Relaxed structures from a DFT study of interstitial H in amorphous In-Ga-Zn oxide (In:Ga:Zn = 1:3:6)

They can include metastable forms and reference structures, such as a clean host or a free molecule. Learned potentials proposed many of the starting structures, and made any amorphous part.

A periodic cell (Ga21HIn7O84Zn42, charge -1), relaxed in r2SCAN:
155
Lattice="12.5287 0 0 0 12.5287 0 0 0 12.5287" pbc="T T T"
O 10.474 5.934 0.02
O 4.843 4.363 0.102
O 1.622 5.101 0.126
O 4.722 12.029 0.082
Zn 11.764 1.82 0.295
O 6.008 2.038 0.45
Zn 3.517 5.703 0.516
In 8.469 8.909 0.595
Ga 9.399 12.263 0.685
O 7.356 5.151 0.803
O 10.583 3.181 0.942
O 6.619 9.79 0.955
O 3.236 9.478 1.089
Zn 4.984 8.652 1.309
O 9.677 10.502 1.31
Ga 6.339 3.633 1.367
O 0.163 10.039 1.523
Zn 4.935 0.76 1.584
Zn 1.947 2.101 1.638
O 0.275 0.936 1.728
Zn 1.514 8.515 1.685
O 0.063 6.614 1.764
Zn 1.186 11.725 1.857
Ga 1.222 5.219 2.021
Zn 10.678 6.665 1.984
O 8.827 7.514 2.042
O 9.441 0.674 2.247
O 2.916 5.876 2.321
O 3.295 1.06 2.519
O 8.022 3.063 2.509
Zn 7.949 5.848 2.535
Ga 11.149 10.202 2.516
O 6.507 0.115 2.587
Ga 9.939 3.369 2.624
O 1.044 3.538 2.639
Zn 7.053 10.888 2.654
O 5.194 3.517 2.765
Zn 11.307 0.794 3.034
Ga 7.86 1.247 3.037
O 9.832 5.181 3.045
O 4.979 7.966 3.088
O 10.967 8.581 3.345
Ga 3.477 7.056 3.596
O 1.956 8.143 3.608
O 1.936 11.341 3.674
O 11.365 11.549 3.728
Zn 9.069 8.49 3.837
O 7.531 9.583 3.839
O 10.931 2.483 3.937
Ga 2.722 0.434 4.114
Ga 5.228 4.613 4.142
O 6.972 5.41 4.165
Zn 0.048 8.058 4.437
Zn 5.765 9.087 4.441
In 0.582 3.043 4.641
Zn 2.523 9.724 4.693
H 8.2 11.74 4.73
O 7.845 1.701 4.809
Zn 7.633 3.596 4.819
O 4.256 5.939 4.848
O 1.143 1.083 4.861
Zn 10.094 5.663 4.95
Zn 0.291 11.671 4.995
O 11.839 6.457 5.167
O 4.301 10.026 5.348
O 4.031 0.495 5.381
O 1.677 4.699 5.436
O 9.044 7.326 5.392
O 0.671 9.625 5.502
O 5.621 3.454 5.644
Zn 7.17 6.722 5.629
O 9.154 4.176 5.849
Zn 10.292 2.529 5.911
Ga 8.017 0.158 5.978
Ga 5.078 1.762 6.141
O 6.359 8.397 6.21
O 11.897 3.614 6.271
Ga 0.159 5.315 6.322
Zn 3.045 5.704 6.377
Zn 4.734 11.552 6.496
O 3.038 7.583 6.744
O 6.309 0.494 6.826
O 9.584 0.932 6.84
Zn 10.045 7.77 6.996
Zn 4.552 8.652 7.033
Zn 7.714 9.443 6.965
O 12.349 11.752 7.019
O 7.098 5.837 7.349
Ga 0.204 9.881 7.258
O 8.293 11.177 7.264
Zn 5.74 4.432 7.417
Zn 10.348 11.626 7.486
O 11.002 9.354 7.614
O 10.543 6.05 7.763
O 0.742 6.186 7.837
O 4.402 1.973 7.872
O 3.853 4.679 7.868
In 8.955 4.685 7.889
O 4.292 10.584 8.115
Zn 0.719 0.552 8.186
O 1.303 2.499 8.29
O 7.178 3.415 8.391
Zn 2.082 7.594 8.402
O 8.617 8.38 8.382
Ga 3.045 3.039 8.502
O 1.379 9.413 8.533
Zn 6.222 1.604 8.656
Zn 9.421 1.529 8.761
O 10.169 3.272 8.83
Ga 11.889 6.115 9.018
O 5.371 8.173 8.959
In 7.091 7.086 9.063
O 11.444 0.849 9.222
Zn 2.535 10.78 9.17
Zn 7.834 11.525 9.193
O 9.746 11.27 9.447
In 12.099 2.937 9.454
O 1.961 12.513 9.533
Ga 5.109 9.845 9.618
O 7.804 0.909 9.651
Zn 3.946 5.519 9.717
In 10.272 9.21 9.694
O 8.434 5.585 9.883
Ga 7.111 4.07 10.146
O 2.653 6.813 10.06
O 5.877 5.51 10.206
O 11.362 7.402 10.245
O 3.272 3.636 10.282
O 12.399 4.882 10.311
O 6.547 10.674 10.293
O 5.805 2.416 10.485
Ga 11.09 12.068 10.477
O 11.799 10.396 10.697
O 3.611 9.905 10.773
Zn 9.606 6.636 10.993
O 8.859 8.431 11.2
Zn 1.798 0.732 11.276
O 0.381 2.2 11.294
O 8.174 3.213 11.415
Zn 1.682 3.627 11.449
Zn 3.05 8.062 11.433
Ga 7.266 1.567 11.485
Ga 4.444 2.802 11.702
In 0.023 6.411 11.96
O 10.726 0.293 12.099
Zn 6.018 5.949 12.131
Zn 0.455 9.982 12.06
Zn 6.384 11.232 12.13
O 1.204 8.156 12.227
O 7.846 12.514 12.286
O 2.877 2.053 12.386
Ga 3.38 10.851 12.426
O 1.701 11.611 12.401
Zn 9.37 4.287 12.466
O 4.635 7.252 12.467

A periodic cell (Ga21HIn7O84Zn42, charge -1), relaxed in HSE06:
155
Lattice="12.5287 0 0 0 12.5287 0 0 0 12.5287" pbc="T T T"
O 4.829 4.356 0.098
O 1.607 5.095 0.121
O 4.727 12.01 0.097
Zn 11.76 1.812 0.286
O 6.002 2.043 0.448
Zn 3.508 5.69 0.525
In 8.491 8.917 0.604
Ga 9.391 12.273 0.688
O 7.328 5.15 0.815
O 10.578 3.169 0.948
O 6.636 9.775 0.944
O 3.238 9.473 1.074
Zn 4.983 8.641 1.306
O 9.671 10.516 1.32
Ga 6.329 3.631 1.368
O 0.156 10.045 1.521
Zn 4.946 0.75 1.589
Zn 1.958 2.104 1.649
O 0.282 0.942 1.717
O 0.035 6.592 1.744
Zn 1.516 8.526 1.679
Zn 1.18 11.727 1.853
Ga 1.206 5.217 2.009
Zn 10.657 6.625 1.958
O 8.834 7.513 2.032
O 9.44 0.679 2.245
O 2.883 5.899 2.31
O 3.307 1.069 2.53
O 8.016 3.054 2.515
Zn 7.942 5.843 2.532
Ga 11.149 10.215 2.519
O 6.518 0.112 2.598
Ga 9.924 3.359 2.623
O 1.05 3.546 2.65
Zn 7.057 10.878 2.634
O 5.187 3.539 2.762
Zn 11.313 0.806 3.025
O 9.819 5.169 3.047
Ga 7.866 1.241 3.051
O 4.96 7.975 3.092
O 10.963 8.611 3.359
Ga 3.465 7.056 3.588
O 1.95 8.148 3.605
O 1.939 11.357 3.675
O 11.379 11.565 3.718
Zn 9.069 8.492 3.838
O 7.526 9.584 3.835
O 10.927 2.488 3.929
Ga 2.722 0.446 4.116
Ga 5.232 4.614 4.147
O 6.967 5.413 4.172
Zn 0.037 8.071 4.444
Zn 5.765 9.081 4.447
In 0.587 3.052 4.641
Zn 2.522 9.733 4.679
H 8.214 11.744 4.737
O 7.859 1.701 4.815
Zn 7.633 3.596 4.825
O 4.232 5.927 4.826
O 1.146 1.101 4.851
Zn 10.096 5.662 4.951
Zn 0.292 11.676 4.996
O 11.839 6.462 5.178
O 4.298 10.026 5.349
O 4.017 0.504 5.391
O 1.672 4.691 5.448
O 9.053 7.332 5.398
O 0.673 9.636 5.508
O 5.62 3.446 5.639
Zn 7.189 6.72 5.642
Zn 10.287 2.531 5.892
O 9.149 4.178 5.862
Ga 8.016 0.163 5.988
Ga 5.072 1.761 6.146
O 11.893 3.622 6.247
O 6.366 8.395 6.212
Ga 0.159 5.315 6.322
Zn 3.049 5.698 6.375
Zn 4.728 11.553 6.489
O 6.305 0.501 6.824
O 9.582 0.936 6.848
O 3.056 7.568 6.762
Zn 10.056 7.755 7.01
Zn 4.558 8.654 7.034
Zn 7.727 9.432 6.978
O 12.343 11.755 7.021
Ga 0.2 9.891 7.258
O 8.285 11.178 7.266
Zn 5.745 4.416 7.415
O 7.105 5.822 7.352
Zn 10.342 11.632 7.484
O 11.009 9.346 7.622
O 10.538 6.037 7.778
O 0.731 6.185 7.837
O 4.399 1.979 7.871
O 3.857 4.668 7.865
In 8.962 4.675 7.897
O 4.307 10.58 8.117
Zn 0.713 0.554 8.201
O 1.297 2.507 8.302
O 7.183 3.415 8.399
Zn 2.07 7.599 8.4
O 8.624 8.368 8.394
Ga 3.041 3.039 8.501
O 1.381 9.426 8.521
Zn 6.22 1.607 8.662
Zn 9.425 1.538 8.763
O 10.178 3.278 8.846
Ga 11.888 6.109 9.02
In 7.095 7.072 9.043
O 5.404 8.18 8.964
O 11.445 0.852 9.238
Zn 2.553 10.78 9.162
Zn 7.843 11.533 9.2
O 9.754 11.264 9.441
In 12.1 2.937 9.464
O 1.969 12.511 9.528
Ga 5.119 9.842 9.617
O 7.806 0.915 9.656
Zn 3.945 5.513 9.706
In 10.287 9.214 9.694
O 8.429 5.59 9.882
Ga 7.112 4.074 10.144
O 2.669 6.821 10.051
O 5.882 5.507 10.204
O 11.369 7.402 10.239
O 3.272 3.63 10.276
O 12.396 4.881 10.309
O 6.547 10.682 10.288
O 5.803 2.413 10.489
Ga 11.083 12.065 10.478
O 11.79 10.399 10.705
O 3.623 9.905 10.77
Zn 9.607 6.658 10.979
O 8.902 8.459 11.222
Zn 1.802 0.728 11.273
O 0.38 2.202 11.291
O 8.163 3.217 11.414
Zn 1.69 3.62 11.447
Zn 3.049 8.061 11.432
Ga 7.26 1.573 11.485
Ga 4.443 2.8 11.699
In 0.018 6.404 11.957
O 10.714 0.287 12.096
Zn 5.999 5.936 12.128
Zn 0.454 9.977 12.06
Zn 6.39 11.227 12.127
O 1.192 8.144 12.226
O 7.841 12.526 12.292
O 2.877 2.055 12.379
Zn 9.392 4.264 12.443
Ga 3.383 10.845 12.42
O 1.709 11.603 12.397
O 10.47 5.916 12.52
O 4.623 7.24 12.474

A periodic cell (Ga21HIn7O84Zn42, charge -1), relaxed in r2SCAN:
155
Lattice="12.5287 0 0 0 12.5287 0 0 0 12.5287" pbc="T T T"
Zn 9.319 4.343 0.018
O 4.63 7.179 0.04
O 4.899 4.202 0.069
O 1.674 5.1 0.125
O 10.465 5.99 0.05
Zn 11.688 1.831 0.238
O 4.651 12.051 0.186
In 8.445 8.899 0.491
Ga 9.457 12.159 0.539
Zn 3.58 5.594 0.568
O 6.522 1.907 0.8
O 7.37 5.148 0.835
O 10.568 3.221 0.949
O 9.867 10.398 0.96
O 3.223 9.393 1.06
O 6.641 9.693 1.114
Ga 6.321 3.643 1.339
Zn 4.974 8.606 1.432
O 0.121 10.022 1.532
Zn 5.01 0.723 1.701
O 0.246 0.942 1.653
Zn 1.929 2.064 1.653
Zn 1.46 8.505 1.677
O 0.12 6.587 1.751
Zn 1.09 11.701 1.877
O 9.477 0.65 2.046
Ga 1.257 5.182 2.021
Zn 10.715 6.76 1.988
O 8.752 7.571 2.045
O 2.968 5.754 2.374
Ga 11.024 10.188 2.495
O 6.583 12.455 2.532
O 3.368 1.177 2.574
O 1.008 3.509 2.633
Zn 7.96 5.871 2.564
O 8.158 3.096 2.724
Ga 10.031 3.425 2.671
Ga 7.849 1.206 2.755
O 5.264 3.506 2.788
Zn 11.267 0.806 2.952
O 9.908 5.249 3.041
Zn 6.938 10.647 2.986
O 4.936 7.933 3.219
O 11.049 8.471 3.207
O 8.917 10.353 3.509
O 1.943 8.075 3.604
O 1.994 11.372 3.649
O 11.455 11.573 3.638
Ga 3.461 6.964 3.655
Zn 9.132 8.446 3.796
O 10.996 2.469 3.954
Ga 2.799 0.45 4.125
Ga 5.313 4.585 4.179
O 7.015 5.41 4.184
Zn 0.057 8.039 4.377
Zn 5.592 9.364 4.401
H 9.033 10.773 4.386
O 7.896 1.373 4.638
In 0.612 3.057 4.653
Zn 7.693 3.384 4.715
Zn 2.46 9.695 4.655
O 1.242 1.116 4.906
Zn 10.004 5.681 4.937
O 4.264 5.835 4.908
Zn 0.334 11.7 4.942
O 1.564 4.85 5.33
O 4.137 0.445 5.392
O 11.679 6.633 5.356
O 8.994 7.39 5.366
O 0.629 9.631 5.443
O 5.77 3.369 5.648
Zn 7.099 6.769 5.585
O 4.102 9.935 5.577
O 9.116 4.128 5.811
Zn 10.356 2.566 5.922
O 6.405 8.518 6.045
Ga 8.051 0.311 6.102
Ga 5.157 1.709 6.205
O 8.722 11.112 6.246
O 11.915 3.655 6.291
Ga 0.092 5.388 6.339
Zn 2.986 5.646 6.383
Zn 4.534 11.505 6.6
Zn 7.9 9.478 6.737
O 3.063 7.496 6.797
Zn 10.263 7.739 6.836
O 9.599 1.044 6.883
O 6.435 0.555 6.977
Zn 4.639 8.476 6.964
O 12.376 11.771 6.95
Ga 0.267 9.904 7.218
O 7.091 5.896 7.345
Zn 10.38 11.618 7.288
Zn 5.766 4.447 7.392
O 11.082 9.336 7.572
In 8.933 4.718 7.835
O 10.55 6.046 7.78
O 4.402 1.96 7.891
O 3.871 4.661 7.851
O 0.758 6.187 7.865
Zn 0.714 0.586 8.115
O 1.3 2.527 8.23
O 8.646 8.485 8.229
Zn 2.107 7.624 8.444
O 4.343 10.975 8.381
Ga 3.039 3.041 8.464
O 7.105 3.447 8.491
O 1.464 9.464 8.476
Zn 6.179 1.591 8.805
Zn 9.428 1.572 8.8
O 5.413 8.308 8.846
O 10.133 3.343 8.853
Ga 11.898 6.129 9.039
In 7.155 7.238 9.033
O 11.427 0.893 9.108
O 9.679 11.301 9.249
Zn 2.538 10.839 9.258
In 12.083 2.967 9.392
In 10.25 9.207 9.581
O 1.782 12.514 9.575
O 7.851 0.996 9.728
Zn 3.974 5.554 9.681
Ga 5.123 9.924 9.662
O 8.472 5.686 9.825
Zn 7.95 11.622 10.027
Ga 7.239 4.256 10.145
O 2.719 6.857 10.091
O 3.224 3.665 10.243
O 5.9 5.581 10.233
O 11.367 7.427 10.238
O 12.426 4.893 10.332
Ga 11.105 12.078 10.316
O 11.741 10.399 10.612
O 6.561 10.503 10.572
O 5.641 1.999 10.698
O 3.606 9.904 10.815
Zn 9.648 6.667 10.998
O 8.771 8.408 11.058
O 0.309 2.23 11.244
Zn 1.682 0.721 11.318
O 8.104 3.293 11.434
Zn 1.575 3.674 11.404
Zn 3.057 8.071 11.53
Ga 7.266 1.586 11.588
Ga 4.262 2.773 11.578
O 10.687 0.342 11.913
In 0.039 6.423 11.986
Zn 0.339 9.998 12.063
O 7.892 12.352 12.1
Zn 6.036 5.96 12.156
O 1.153 8.186 12.199
O 2.768 2.062 12.376
Zn 6.303 11.184 12.416
O 1.654 11.585 12.414
Ga 3.339 10.839 12.469

A periodic cell (Ga21HIn7O84Zn42, charge -1), relaxed in HSE06:
155
Lattice="12.5287 0 0 0 12.5287 0 0 0 12.5287" pbc="T T T"
Zn 9.324 4.333 0.007
O 10.451 5.986 0.03
O 4.624 7.176 0.046
O 4.873 4.218 0.052
O 1.652 5.093 0.117
Zn 11.692 1.831 0.237
O 4.646 12.027 0.208
In 8.457 8.927 0.515
Ga 9.45 12.176 0.546
Zn 3.558 5.604 0.564
O 6.436 1.94 0.73
O 7.347 5.143 0.833
O 10.566 3.22 0.952
O 3.213 9.374 1.039
O 9.86 10.422 0.972
O 6.644 9.689 1.082
Ga 6.288 3.65 1.319
Zn 4.979 8.611 1.437
O 0.105 10.022 1.533
O 0.269 0.95 1.642
Zn 5.032 0.728 1.695
Zn 1.955 2.063 1.663
O 0.097 6.56 1.732
Zn 1.443 8.502 1.67
Zn 1.075 11.693 1.88
Ga 1.242 5.173 2.007
Zn 10.701 6.749 1.983
O 8.746 7.573 2.038
O 9.511 0.66 2.052
O 2.939 5.762 2.36
Ga 11.011 10.198 2.512
O 6.638 12.486 2.499
O 3.39 1.179 2.586
O 1.022 3.511 2.644
Zn 7.952 5.865 2.551
O 8.16 3.073 2.725
Ga 10.027 3.423 2.669
Ga 7.907 1.191 2.809
O 5.254 3.533 2.777
Zn 11.303 0.819 2.949
O 9.889 5.242 3.041
Zn 6.933 10.676 3.024
O 4.915 7.929 3.217
O 11.051 8.47 3.196
O 8.984 10.371 3.514
Ga 3.45 6.96 3.637
O 1.928 8.065 3.599
O 11.497 11.586 3.624
O 2 11.379 3.654
Zn 9.132 8.454 3.785
O 11.002 2.477 3.944
Ga 2.804 0.453 4.122
Ga 5.31 4.589 4.176
O 7.008 5.409 4.18
Zn 0.043 8.041 4.386
Zn 5.606 9.354 4.412
H 9.079 10.772 4.396
Zn 2.45 9.687 4.634
O 7.936 1.376 4.668
In 0.624 3.061 4.654
Zn 7.692 3.396 4.711
O 1.255 1.13 4.897
Zn 10.01 5.682 4.939
O 4.243 5.825 4.885
Zn 0.346 11.699 4.954
O 4.133 0.439 5.399
O 1.575 4.825 5.354
O 11.69 6.612 5.351
O 9 7.398 5.359
O 0.625 9.631 5.452
O 5.764 3.357 5.631
Zn 7.112 6.769 5.583
O 4.082 9.901 5.574
O 9.116 4.126 5.816
Zn 10.358 2.564 5.906
Ga 8.066 0.314 6.129
O 6.394 8.494 6.085
Ga 5.156 1.7 6.203
O 11.917 3.655 6.268
Ga 0.102 5.38 6.338
O 8.719 11.116 6.263
Zn 3.002 5.636 6.385
Zn 4.498 11.475 6.577
Zn 7.878 9.487 6.744
O 3.071 7.466 6.843
O 9.616 1.042 6.898
Zn 10.231 7.744 6.861
O 6.45 0.582 6.978
Zn 4.623 8.478 6.983
O 12.38 11.768 6.961
Ga 0.258 9.902 7.222
O 7.101 5.872 7.332
Zn 10.382 11.613 7.302
Zn 5.772 4.421 7.384
O 11.075 9.339 7.583
In 8.94 4.705 7.834
O 10.525 6.046 7.779
O 4.397 1.964 7.875
O 3.882 4.644 7.852
O 0.729 6.179 7.871
Zn 0.713 0.584 8.142
O 1.294 2.533 8.248
O 8.64 8.491 8.244
O 4.343 10.93 8.357
Ga 3.038 3.035 8.464
O 7.124 3.453 8.488
Zn 2.078 7.614 8.46
O 1.452 9.463 8.475
Zn 6.187 1.596 8.793
Zn 9.445 1.583 8.807
O 10.153 3.353 8.857
O 5.431 8.303 8.872
Ga 11.869 6.122 9.036
In 7.148 7.219 8.98
O 11.435 0.895 9.134
Zn 2.544 10.827 9.254
O 9.683 11.3 9.263
In 12.09 2.968 9.412
In 10.256 9.216 9.592
O 1.816 12.515 9.572
O 7.862 1.011 9.729
Zn 3.97 5.549 9.67
Ga 5.127 9.921 9.666
O 8.463 5.708 9.817
Zn 7.956 11.643 10.035
Ga 7.246 4.27 10.133
O 2.726 6.854 10.1
O 3.226 3.655 10.237
O 5.902 5.575 10.221
O 11.356 7.43 10.223
O 12.398 4.898 10.33
Ga 11.098 12.077 10.33
O 11.737 10.404 10.618
O 6.55 10.541 10.557
O 5.635 2.004 10.665
O 3.611 9.907 10.813
Zn 9.636 6.7 10.993
O 8.818 8.458 11.1
O 0.318 2.23 11.246
Zn 1.697 0.712 11.32
O 8.095 3.305 11.423
Zn 1.599 3.656 11.413
Zn 3.049 8.074 11.536
Ga 7.251 1.602 11.57
Ga 4.276 2.773 11.571
O 10.685 0.341 11.92
In 0.021 6.408 11.981
Zn 6.012 5.953 12.142
Zn 0.334 9.989 12.068
O 7.893 12.382 12.104
O 1.128 8.165 12.195
O 2.783 2.065 12.371
Zn 6.309 11.194 12.412
O 1.657 11.574 12.414
Ga 3.337 10.828 12.47
